Relaxed structures from a DFT study of Zn on Ru's site at the basal ⟨a⟩ edge dislocation in Ru (P63/mmc)

They can include metastable forms and reference structures, such as a clean host or a free molecule. Learned potentials proposed many of the starting structures, and made any amorphous part.

The defect in the dipole's cell (Ru743Zn), relaxed in PBEsol with the first 500 atoms held:
744
Lattice="41.8698 0 0 0.0729 25.5336 2.3305 0 0 9.3219" pbc="T T T"
Ru 9.901 5.577 0.554
Ru 15.733 1.311 0.733
Ru 7.262 1.406 0.698
Ru 10.095 1.443 0.69
Ru 12.938 1.419 0.696
Ru 16.022 5.474 0.738
Ru 13.245 5.621 0.669
Ru 26.88 0.746 0.822
Ru 29.653 0.678 0.839
Ru 24.102 0.865 0.804
Ru 21.319 1.009 0.784
Ru 18.534 1.159 0.763
Ru 26.981 4.971 0.786
Ru 24.264 5.072 0.781
Ru 21.541 5.201 0.775
Ru 18.815 5.339 0.767
Ru 8.628 3.496 1.405
Ru 11.547 3.532 1.365
Ru 31.076 15.544 1.428
Ru 28.512 15.559 1.446
Ru 20.036 3.173 1.536
Ru 17.249 3.324 1.504
Ru 14.428 3.473 1.461
Ru 25.691 7.139 1.548
Ru 28.376 7.061 1.546
Ru 28.44 11.312 1.517
Ru 25.809 11.398 1.529
Ru 23.187 11.537 1.545
Ru 25.926 15.669 1.498
Ru 23.345 15.846 1.531
Ru 28.304 2.821 1.577
Ru 25.554 2.906 1.566
Ru 22.799 3.031 1.552
Ru 23.013 7.254 1.551
Ru 20.35 7.39 1.56
Ru 17.712 7.539 1.58
Ru 15.136 7.723 1.636
Ru 20.576 11.691 1.563
Ru 17.971 11.848 1.583
Ru 15.368 11.998 1.605
Ru 7.533 12.089 1.621
Ru 10.146 12.115 1.636
Ru 12.755 12.094 1.623
Ru 20.738 16.004 1.55
Ru 18.112 16.15 1.561
Ru 4.835 16.262 1.568
Ru 7.493 16.35 1.574
Ru 15.468 16.273 1.569
Ru 10.153 16.38 1.577
Ru 12.812 16.356 1.575
Ru 12.62 7.874 1.74
Ru 10.159 7.818 1.769
Ru 11.422 5.6 2.842
Ru 8.68 5.588 2.918
Ru 28.592 17.646 2.932
Ru 31.086 17.719 2.886
Ru 33.555 17.657 2.933
Ru 8.665 1.425 3.028
Ru 11.523 1.447 3.008
Ru 14.332 1.374 3.049
Ru 28.467 13.443 3.032
Ru 26.085 17.808 3.018
Ru 36.075 17.835 3.034
Ru 25.491 0.802 3.143
Ru 22.711 0.936 3.125
Ru 19.927 1.083 3.104
Ru 17.135 1.235 3.081
Ru 28.34 4.937 3.118
Ru 25.622 5.018 3.114
Ru 22.904 5.135 3.109
Ru 20.179 5.269 3.102
Ru 17.424 5.408 3.087
Ru 14.637 5.551 3.055
Ru 28.409 9.181 3.082
Ru 25.753 9.265 3.088
Ru 23.11 9.389 3.096
Ru 20.483 9.535 3.108
Ru 17.877 9.694 3.126
Ru 25.853 13.541 3.052
Ru 23.251 13.691 3.074
Ru 20.646 13.848 3.094
Ru 18.035 14.002 3.112
Ru 15.413 14.139 3.127
Ru 7.516 14.218 3.138
Ru 12.781 14.225 3.141
Ru 10.149 14.255 3.145
Ru 23.505 17.998 3.076
Ru 38.666 18.003 3.083
Ru 20.871 18.149 3.099
Ru 41.309 18.143 3.099
Ru 2.106 18.274 3.105
Ru 18.208 18.285 3.106
Ru 4.784 18.389 3.108
Ru 15.529 18.399 3.109
Ru 7.47 18.469 3.11
Ru 10.157 18.503 3.111
Ru 12.845 18.476 3.11
Ru 23.964 22.217 3.147
Ru 21.185 22.365 3.122
Ru 1.918 22.499 3.104
Ru 18.419 22.509 3.104
Ru 4.67 22.621 3.091
Ru 15.664 22.633 3.09
Ru 7.418 22.709 3.08
Ru 10.166 22.745 3.076
Ru 12.916 22.717 3.08
Ru 28.269 0.706 3.165
Ru 15.295 9.866 3.158
Ru 7.577 9.971 3.202
Ru 10.145 9.992 3.228
Ru 12.716 9.982 3.209
Ru 26.804 22.048 3.212
Ru 35.439 22.073 3.187
Ru 29.651 22.044 3.258
Ru 32.563 22.01 3.283
Ru 10.095 3.496 3.707
Ru 12.965 3.523 3.729
Ru 15.847 3.402 3.819
Ru 7.219 3.535 3.766
Ru 29.798 15.538 3.765
Ru 32.359 15.541 3.765
Ru 27.219 15.601 3.803
Ru 24.638 15.758 3.849
Ru 6.004 24.78 3.836
Ru 14.339 24.794 3.835
Ru 8.776 24.852 3.818
Ru 11.563 24.857 3.816
Ru 26.929 2.857 3.902
Ru 24.178 2.965 3.89
Ru 21.42 3.101 3.875
Ru 18.645 3.248 3.851
Ru 27.032 7.095 3.877
Ru 24.351 7.192 3.88
Ru 21.679 7.32 3.885
Ru 19.028 7.463 3.896
Ru 16.419 7.627 3.931
Ru 27.124 11.348 3.852
Ru 24.496 11.463 3.868
Ru 21.881 11.614 3.884
Ru 19.273 11.769 3.903
Ru 16.671 11.926 3.925
Ru 14.065 12.057 3.946
Ru 22.046 15.927 3.871
Ru 19.427 16.079 3.886
Ru 3.511 16.205 3.895
Ru 16.792 16.215 3.895
Ru 6.163 16.311 3.901
Ru 14.141 16.321 3.902
Ru 8.823 16.374 3.906
Ru 11.482 16.376 3.906
Ru 25.163 20.055 3.914
Ru 37.018 20.067 3.911
Ru 22.414 20.2 3.89
Ru 39.795 20.197 3.889
Ru 0.649 20.329 3.881
Ru 19.677 20.339 3.882
Ru 3.369 20.455 3.876
Ru 16.955 20.466 3.876
Ru 6.086 20.557 3.871
Ru 8.803 20.618 3.868
Ru 11.521 20.618 3.868
Ru 14.239 20.567 3.871
Ru 25.485 24.225 3.919
Ru 22.684 24.381 3.895
Ru 19.899 24.53 3.872
Ru 17.116 24.674 3.852
Ru 13.884 7.835 4.021
Ru 8.841 12.116 3.961
Ru 11.449 12.112 3.962
Ru 34.244 19.921 3.964
Ru 28.156 19.956 4.011
Ru 28.278 24.123 3.964
Ru 31.118 24.094 3.968
Ru 8.9 7.882 4.086
Ru 11.399 7.853 4.086
Ru 30.942 19.965 4.109
Ru 10.269 5.571 5.209
Ru 29.826 17.681 5.232
Ru 32.326 17.655 5.23
Ru 13.051 5.58 5.301
Ru 27.34 17.704 5.299
Ru 34.816 17.721 5.333
Ru 21.319 1.009 5.445
Ru 18.533 1.158 5.423
Ru 15.732 1.314 5.398
Ru 7.263 1.408 5.362
Ru 10.099 1.441 5.35
Ru 12.938 1.415 5.354
Ru 26.981 4.971 5.446
Ru 24.264 5.072 5.442
Ru 21.542 5.2 5.436
Ru 18.805 5.34 5.428
Ru 16.055 5.485 5.403
Ru 27.08 9.217 5.416
Ru 24.429 9.324 5.422
Ru 21.794 9.461 5.431
Ru 19.177 9.613 5.447
Ru 29.773 13.424 5.356
Ru 27.157 13.481 5.372
Ru 24.552 13.614 5.393
Ru 21.949 13.77 5.415
Ru 19.341 13.926 5.434
Ru 24.804 17.913 5.388
Ru 37.364 17.922 5.394
Ru 22.193 18.076 5.422
Ru 39.986 18.074 5.423
Ru 0.77 18.21 5.434
Ru 19.542 18.219 5.433
Ru 3.444 18.335 5.437
Ru 16.87 18.346 5.438
Ru 6.126 18.435 5.439
Ru 14.188 18.442 5.44
Ru 8.813 18.493 5.441
Ru 11.502 18.498 5.441
Ru 0.54 22.431 5.442
Ru 19.799 22.439 5.442
Ru 3.295 22.563 5.428
Ru 17.041 22.574 5.428
Ru 6.044 22.671 5.416
Ru 8.793 22.734 5.408
Ru 11.54 22.739 5.406
Ru 14.29 22.681 5.415
Ru 26.879 0.745 5.482
Ru 29.655 0.68 5.501
Ru 24.102 0.865 5.465
Ru 16.585 9.782 5.469
Ru 14.003 9.938 5.516
Ru 16.725 14.076 5.45
Ru 6.198 14.183 5.463
Ru 8.833 14.246 5.474
Ru 14.098 14.19 5.466
Ru 11.465 14.251 5.474
Ru 25.371 22.137 5.498
Ru 36.843 22.145 5.501
Ru 22.573 22.291 5.466
Ru 8.864 9.995 5.552
Ru 11.425 9.997 5.553
Ru 28.251 22.013 5.587
Ru 31.119 22.04 5.611
Ru 33.997 21.997 5.553
Ru 8.654 3.524 6.037
Ru 11.563 3.492 6.06
Ru 14.411 3.491 6.104
Ru 31.078 15.544 6.089
Ru 28.507 15.555 6.109
Ru 10.173 24.868 6.145
Ru 28.303 2.821 6.237
Ru 25.555 2.905 6.227
Ru 22.8 3.03 6.213
Ru 20.034 3.174 6.195
Ru 17.253 3.323 6.17
Ru 25.691 7.139 6.209
Ru 28.375 7.061 6.207
Ru 23.013 7.254 6.212
Ru 20.35 7.39 6.219
Ru 17.717 7.541 6.242
Ru 28.44 11.312 6.177
Ru 25.809 11.4 6.19
Ru 23.187 11.538 6.206
Ru 20.576 11.691 6.224
Ru 17.971 11.849 6.244
Ru 25.928 15.674 6.16
Ru 23.345 15.846 6.192
Ru 20.739 16.005 6.21
Ru 18.112 16.15 6.222
Ru 4.835 16.262 6.229
Ru 7.493 16.349 6.235
Ru 15.468 16.273 6.23
Ru 10.152 16.38 6.238
Ru 12.812 16.356 6.235
Ru 23.795 20.131 6.23
Ru 38.414 20.13 6.224
Ru 21.04 20.27 6.215
Ru 41.158 20.264 6.215
Ru 2.01 20.394 6.209
Ru 18.316 20.404 6.209
Ru 4.727 20.509 6.204
Ru 15.597 20.52 6.204
Ru 7.445 20.594 6.2
Ru 10.162 20.626 6.198
Ru 12.879 20.6 6.2
Ru 24.083 24.305 6.236
Ru 21.291 24.456 6.213
Ru 18.507 24.604 6.193
Ru 4.617 24.726 6.174
Ru 15.727 24.736 6.174
Ru 7.388 24.823 6.159
Ru 12.949 24.831 6.153
Ru 15.139 7.734 6.302
Ru 15.369 11.998 6.266
Ru 7.533 12.088 6.28
Ru 10.145 12.115 6.297
Ru 12.755 12.094 6.286
Ru 26.579 19.988 6.261
Ru 35.618 19.996 6.271
Ru 29.694 24.09 6.309
Ru 32.552 24.109 6.29
Ru 26.886 24.164 6.268
Ru 10.139 7.82 6.431
Ru 12.633 7.89 6.387
Ru 32.526 19.946 6.404
Ru 29.79 19.934 6.478
Ru 8.727 5.606 7.514
Ru 31.066 17.72 7.548
Ru 11.46 5.591 7.553
Ru 33.562 17.645 7.607
Ru 28.604 17.662 7.579
Ru 17.135 1.237 7.741
Ru 8.673 1.441 7.674
Ru 11.529 1.432 7.689
Ru 14.325 1.382 7.705
Ru 14.614 5.551 7.693
Ru 28.409 9.181 7.743
Ru 25.753 9.266 7.749
Ru 28.466 13.443 7.695
Ru 25.854 13.541 7.713
Ru 23.251 13.691 7.735
Ru 26.087 17.817 7.684
Ru 36.074 17.832 7.694
Ru 23.509 18.001 7.739
Ru 38.669 18.001 7.742
Ru 7.418 22.709 7.742
Ru 10.167 22.744 7.737
Ru 12.915 22.716 7.74
Ru 28.265 0.705 7.822
Ru 25.493 0.8 7.807
Ru 22.712 0.935 7.785
Ru 19.926 1.083 7.765
Ru 28.34 4.937 7.779
Ru 25.622 5.018 7.775
Ru 22.904 5.135 7.77
Ru 20.178 5.269 7.763
Ru 17.427 5.41 7.752
Ru 23.109 9.389 7.757
Ru 20.483 9.535 7.768
Ru 17.878 9.694 7.788
Ru 15.296 9.871 7.82
Ru 20.646 13.849 7.755
Ru 18.035 14.002 7.772
Ru 15.413 14.14 7.789
Ru 7.516 14.219 7.8
Ru 12.781 14.225 7.801
Ru 10.149 14.255 7.806
Ru 20.871 18.149 7.758
Ru 41.309 18.143 7.761
Ru 2.105 18.275 7.767
Ru 18.207 18.285 7.767
Ru 4.785 18.389 7.769
Ru 15.53 18.399 7.77
Ru 7.469 18.47 7.771
Ru 10.158 18.503 7.772
Ru 12.845 18.476 7.771
Ru 23.968 22.215 7.813
Ru 21.182 22.366 7.782
Ru 1.919 22.499 7.765
Ru 18.419 22.508 7.765
Ru 4.671 22.622 7.751
Ru 15.664 22.633 7.752
Ru 7.572 9.978 7.861
Ru 10.147 9.992 7.889
Ru 12.711 9.979 7.872
Ru 32.588 22.04 7.914
Ru 26.789 22.065 7.855
Ru 35.429 22.061 7.863
Ru 29.669 22.006 7.952
Ru 7.233 3.523 8.403
Ru 10.09 3.501 8.373
Ru 12.978 3.547 8.415
Ru 29.799 15.545 8.422
Ru 32.359 15.534 8.429
Ru 21.419 3.101 8.536
Ru 18.647 3.249 8.515
Ru 15.836 3.402 8.469
Ru 27.032 7.094 8.539
Ru 24.351 7.193 8.541
Ru 21.679 7.32 8.545
Ru 27.124 11.346 8.514
Ru 24.496 11.464 8.529
Ru 21.881 11.613 8.545
Ru 27.218 15.601 8.463
Ru 24.641 15.761 8.508
Ru 22.045 15.927 8.533
Ru 19.428 16.078 8.547
Ru 39.789 20.197 8.549
Ru 0.649 20.33 8.542
Ru 19.678 20.338 8.543
Ru 3.37 20.455 8.537
Ru 16.956 20.466 8.537
Ru 6.086 20.557 8.532
Ru 8.803 20.615 8.529
Ru 11.521 20.622 8.529
Ru 14.238 20.566 8.532
Ru 19.899 24.531 8.533
Ru 17.116 24.675 8.513
Ru 6.003 24.781 8.498
Ru 8.778 24.85 8.479
Ru 14.338 24.793 8.495
Ru 11.565 24.858 8.479
Ru 26.929 2.857 8.563
Ru 24.178 2.964 8.551
Ru 19.03 7.463 8.559
Ru 16.42 7.631 8.595
Ru 19.273 11.769 8.564
Ru 16.671 11.928 8.587
Ru 8.841 12.112 8.62
Ru 11.449 12.118 8.625
Ru 14.064 12.053 8.607
Ru 3.511 16.204 8.556
Ru 16.792 16.216 8.557
Ru 6.163 16.312 8.562
Ru 14.141 16.32 8.564
Ru 8.823 16.373 8.567
Ru 11.483 16.377 8.567
Ru 27.972 19.916 8.646
Ru 34.109 19.956 8.64
Ru 25.195 20.064 8.578
Ru 37.046 20.061 8.569
Ru 22.405 20.2 8.551
Ru 28.279 24.119 8.621
Ru 31.122 24.092 8.628
Ru 25.484 24.228 8.584
Ru 22.684 24.38 8.554
Ru 13.888 7.837 8.66
Ru 8.905 7.877 8.739
Ru 11.405 7.865 8.753
Ru 31.312 19.96 8.766
Ru 29.821 17.669 9.887
Ru 32.321 17.66 9.899
Ru 29.773 13.418 10.015
Ru 27.158 13.485 10.033
Ru 27.336 17.702 9.981
Ru 34.813 17.72 9.978
Ru 24.803 17.91 10.046
Ru 27.08 9.218 10.076
Ru 24.429 9.323 10.083
Ru 21.794 9.461 10.093
Ru 19.177 9.613 10.107
Ru 16.581 9.779 10.133
Ru 24.551 13.611 10.053
Ru 21.949 13.771 10.076
Ru 19.341 13.926 10.095
Ru 16.725 14.075 10.112
Ru 6.198 14.181 10.124
Ru 8.833 14.248 10.134
Ru 11.465 14.249 10.136
Ru 14.098 14.192 10.126
Ru 37.364 17.924 10.055
Ru 22.192 18.076 10.081
Ru 39.985 18.074 10.086
Ru 0.77 18.21 10.094
Ru 19.542 18.219 10.095
Ru 3.444 18.335 10.098
Ru 16.87 18.346 10.099
Ru 6.126 18.434 10.101
Ru 14.188 18.444 10.101
Ru 8.813 18.495 10.102
Ru 11.502 18.497 10.102
Ru 22.571 22.291 10.124
Ru 0.54 22.431 10.102
Ru 19.8 22.439 10.104
Ru 3.295 22.563 10.089
Ru 17.041 22.575 10.089
Ru 6.044 22.671 10.077
Ru 8.793 22.735 10.068
Ru 11.541 22.739 10.069
Ru 14.289 22.68 10.076
Ru 14.004 9.938 10.177
Ru 8.863 10.001 10.21
Ru 11.424 9.991 10.218
Ru 28.238 21.991 10.223
Ru 33.982 22.011 10.238
Ru 25.381 22.137 10.17
Ru 36.852 22.145 10.153
Ru 31.124 22.035 10.268
Ru 4.617 24.724 10.837
Ru 15.725 24.739 10.833
Ru 7.392 24.823 10.816
Ru 12.953 24.833 10.817
Ru 10.167 24.869 10.807
Ru 26.602 19.988 10.945
Ru 35.639 19.993 10.914
Ru 23.791 20.129 10.887
Ru 38.411 20.131 10.888
Ru 21.041 20.27 10.877
Ru 41.159 20.264 10.876
Ru 2.01 20.394 10.87
Ru 18.316 20.404 10.87
Ru 4.728 20.509 10.865
Ru 15.597 20.52 10.865
Ru 7.445 20.593 10.861
Ru 10.162 20.626 10.859
Ru 12.88 20.6 10.861
Ru 26.892 24.157 10.934
Ru 24.082 24.303 10.898
Ru 21.292 24.456 10.874
Ru 18.506 24.604 10.854
Ru 29.687 24.105 10.951
Ru 32.544 24.093 10.967
Ru 29.75 19.946 11.086
Ru 32.478 19.928 11.131
Ru 4.471 1.298 0.74
Ru 4.173 5.471 0.748
Ru 7.103 5.578 0.68
Ru 32.44 0.684 0.838
Ru 35.214 0.751 0.819
Ru 37.988 0.866 0.803
Ru 40.768 1.006 0.784
Ru 1.677 1.149 0.763
Ru 29.699 4.915 0.788
Ru 32.416 4.92 0.787
Ru 35.136 4.976 0.785
Ru 37.849 5.072 0.782
Ru 40.57 5.197 0.777
Ru 1.427 5.335 0.767
Ru 0.191 3.169 1.537
Ru 2.964 3.311 1.513
Ru 5.788 3.47 1.456
Ru 31.064 7.032 1.546
Ru 33.75 7.064 1.547
Ru 36.454 7.146 1.549
Ru 39.114 7.257 1.547
Ru 31.072 11.28 1.511
Ru 33.705 11.316 1.516
Ru 36.338 11.406 1.53
Ru 38.962 11.54 1.546
Ru 33.65 15.555 1.456
Ru 36.231 15.684 1.505
Ru 38.817 15.851 1.535
Ru 41.429 15.998 1.55
Ru 31.051 2.791 1.58
Ru 33.8 2.825 1.575
Ru 36.547 2.909 1.565
Ru 39.299 3.035 1.554
Ru 41.763 7.389 1.557
Ru 2.552 7.531 1.577
Ru 5.148 7.699 1.621
Ru 41.578 11.689 1.56
Ru 2.316 11.838 1.58
Ru 4.92 11.984 1.602
Ru 2.19 16.139 1.56
Ru 7.662 7.888 1.708
Ru 5.598 5.536 3.047
Ru 31.077 13.42 3.021
Ru 33.689 13.446 3.037
Ru 36.6 0.803 3.142
Ru 39.378 0.942 3.123
Ru 0.287 1.076 3.104
Ru 3.071 1.223 3.083
Ru 5.876 1.366 3.051
Ru 31.057 4.91 3.119
Ru 33.774 4.941 3.115
Ru 36.489 5.021 3.111
Ru 39.208 5.139 3.113
Ru 0.063 5.267 3.1
Ru 2.804 5.402 3.092
Ru 31.069 9.156 3.079
Ru 33.728 9.184 3.081
Ru 36.385 9.272 3.086
Ru 39.031 9.389 3.099
Ru 41.662 9.534 3.104
Ru 2.404 9.682 3.122
Ru 36.301 13.551 3.053
Ru 38.905 13.688 3.078
Ru 41.514 13.847 3.094
Ru 2.259 13.991 3.111
Ru 4.883 14.128 3.126
Ru 38.25 22.216 3.148
Ru 41.029 22.362 3.12
Ru 31.045 0.668 3.172
Ru 33.829 0.71 3.159
Ru 4.991 9.849 3.151
Ru 4.374 3.387 3.818
Ru 29.757 11.286 3.843
Ru 32.389 11.289 3.843
Ru 34.942 15.609 3.811
Ru 29.678 2.797 3.911
Ru 32.426 2.8 3.909
Ru 35.173 2.863 3.901
Ru 37.92 2.962 3.886
Ru 40.681 3.095 3.872
Ru 1.574 3.242 3.858
Ru 29.72 7.038 3.876
Ru 32.408 7.041 3.875
Ru 35.095 7.098 3.878
Ru 37.771 7.198 3.863
Ru 40.452 7.323 3.867
Ru 1.234 7.457 3.896
Ru 3.856 7.609 3.921
Ru 35.023 11.348 3.854
Ru 37.652 11.477 3.864
Ru 40.273 11.621 3.88
Ru 1.013 11.761 3.901
Ru 3.618 11.914 3.922
Ru 6.225 12.043 3.942
Ru 37.52 15.776 3.851
Ru 40.12 15.93 3.873
Ru 0.873 16.072 3.886
Ru 36.746 24.235 3.919
Ru 39.541 24.38 3.893
Ru 0.45 24.523 3.873
Ru 3.228 24.663 3.854
Ru 6.406 7.81 3.983
Ru 33.953 24.124 3.956
Ru 40.769 1.005 5.444
Ru 1.678 1.149 5.425
Ru 4.471 1.295 5.398
Ru 29.699 4.918 5.449
Ru 32.417 4.919 5.45
Ru 35.132 4.972 5.443
Ru 37.851 5.043 5.441
Ru 40.57 5.172 5.436
Ru 1.425 5.333 5.427
Ru 4.198 5.465 5.408
Ru 6.973 5.613 5.356
Ru 29.739 9.161 5.411
Ru 32.399 9.159 5.412
Ru 35.059 9.224 5.413
Ru 37.714 9.361 5.423
Ru 40.351 9.502 5.426
Ru 1.101 9.607 5.442
Ru 32.38 13.419 5.356
Ru 34.996 13.492 5.375
Ru 37.604 13.62 5.395
Ru 40.21 13.774 5.415
Ru 0.952 13.92 5.434
Ru 3.57 14.062 5.448
Ru 32.442 0.682 5.499
Ru 35.212 0.75 5.481
Ru 37.988 0.866 5.463
Ru 3.702 9.76 5.466
Ru 6.279 9.924 5.505
Ru 39.644 22.291 5.46
Ru 5.779 3.46 6.131
Ru 33.645 15.562 6.115
Ru 31.051 2.791 6.241
Ru 33.8 2.824 6.237
Ru 36.543 2.905 6.226
Ru 39.3 3.04 6.212
Ru 0.194 3.166 6.198
Ru 2.967 3.313 6.17
Ru 31.062 7.032 6.207
Ru 33.769 7.066 6.206
Ru 36.423 7.14 6.211
Zn 39.114 7.258 6.213
Ru 41.791 7.39 6.222
Ru 2.538 7.531 6.231
Ru 31.072 11.28 6.172
Ru 33.705 11.317 6.178
Ru 36.335 11.41 6.189
Ru 38.961 11.533 6.206
Ru 41.581 11.696 6.222
Ru 2.317 11.838 6.24
Ru 36.231 15.686 6.166
Ru 38.817 15.838 6.194
Ru 41.43 16.002 6.212
Ru 2.19 16.139 6.222
Ru 38.146 24.304 6.235
Ru 40.93 24.449 6.214
Ru 1.84 24.593 6.194
Ru 5.147 7.695 6.281
Ru 4.921 11.984 6.263
Ru 35.34 24.165 6.268
Ru 7.669 7.878 6.381
Ru 3.072 1.223 7.744
Ru 5.872 1.363 7.714
Ru 5.576 5.539 7.726
Ru 31.069 9.155 7.739
Ru 33.729 9.186 7.744
Ru 36.389 9.266 7.747
Ru 31.076 13.42 7.682
Ru 33.688 13.445 7.696
Ru 36.301 13.541 7.715
Ru 38.905 13.697 7.737
Ru 31.05 0.667 7.833
Ru 33.826 0.711 7.823
Ru 36.601 0.813 7.801
Ru 39.378 0.936 7.785
Ru 0.286 1.084 7.765
Ru 31.058 4.91 7.779
Ru 33.775 4.939 7.779
Ru 36.494 5.025 7.773
Ru 39.211 5.108 7.769
Ru 0.056 5.271 7.763
Ru 2.807 5.401 7.753
Ru 39.029 9.431 7.756
Ru 41.659 9.527 7.766
Ru 2.404 9.685 7.784
Ru 4.991 9.846 7.811
Ru 41.513 13.838 7.756
Ru 2.259 13.991 7.771
Ru 4.883 14.127 7.787
Ru 38.255 22.218 7.805
Ru 41.028 22.357 7.781
Ru 40.68 3.095 8.54
Ru 1.574 3.243 8.515
Ru 4.365 3.387 8.487
Ru 29.72 7.039 8.537
Ru 32.407 7.04 8.536
Ru 35.093 7.099 8.537
Ru 29.757 11.287 8.503
Ru 32.388 11.287 8.504
Ru 35.024 11.35 8.513
Ru 37.651 11.475 8.532
Ru 40.274 11.621 8.545
Ru 34.94 15.609 8.471
Ru 37.521 15.771 8.513
Ru 40.12 15.93 8.534
Ru 0.872 16.07 8.547
Ru 0.449 24.52 8.534
Ru 3.229 24.663 8.515
Ru 29.678 2.798 8.57
Ru 32.425 2.8 8.571
Ru 35.175 2.864 8.561
Ru 37.921 2.963 8.553
Ru 37.765 7.195 8.552
Ru 40.462 7.324 8.559
Ru 1.238 7.458 8.551
Ru 3.857 7.608 8.583
Ru 1.012 11.76 8.56
Ru 3.618 11.912 8.582
Ru 6.224 12.046 8.604
Ru 33.955 24.127 8.621
Ru 36.746 24.23 8.578
Ru 39.542 24.389 8.555
Ru 6.409 7.81 8.658
Ru 32.38 13.423 10.019
Ru 34.997 13.486 10.035
Ru 29.739 9.159 10.072
Ru 32.399 9.162 10.071
Ru 35.06 9.222 10.076
Ru 37.711 9.333 10.082
Ru 40.348 9.467 10.091
Ru 1.1 9.607 10.104
Ru 3.7 9.763 10.125
Ru 37.603 13.622 10.057
Ru 40.21 13.773 10.078
Ru 0.952 13.919 10.094
Ru 3.57 14.062 10.11
Ru 39.642 22.288 10.123
Ru 6.283 9.923 10.167
Ru 35.346 24.169 10.925
Ru 38.145 24.305 10.895
Ru 40.931 24.448 10.874
Ru 1.839 24.594 10.854
